Relaxed crystal structures

YPb (I41/amd), relaxed in r2SCAN:
{"group": "I4_1/amd", "origin": 2, "cell": {"a": 4.464, "c": 23.325}, "sites": [["Y", "8e", 0, 0.25, 0.1853], ["Pb", "8e", 0, 0.25, 0.0508]]}

Sc2Pb (Pnma), relaxed in r2SCAN:
{"group": "Pnma", "cell": {"a": 6.366, "b": 4.619, "c": 9.707}, "sites": [["Sc", "4c", 0.0828, 0.25, 0.7114], ["Sc", "4c", 0.1584, 0.25, 0.0473], ["Pb", "4c", 0.6882, 0.25, 0.128]]}

YPb (I41/amd), relaxed in r2SCAN:
{"group": "I4_1/amd", "origin": 1, "cell": {"a": 4.502, "c": 11.169}, "sites": [["Y", "4a", 0, 0, 0], ["Pb", "4b", 0, 0, 0.5]]}
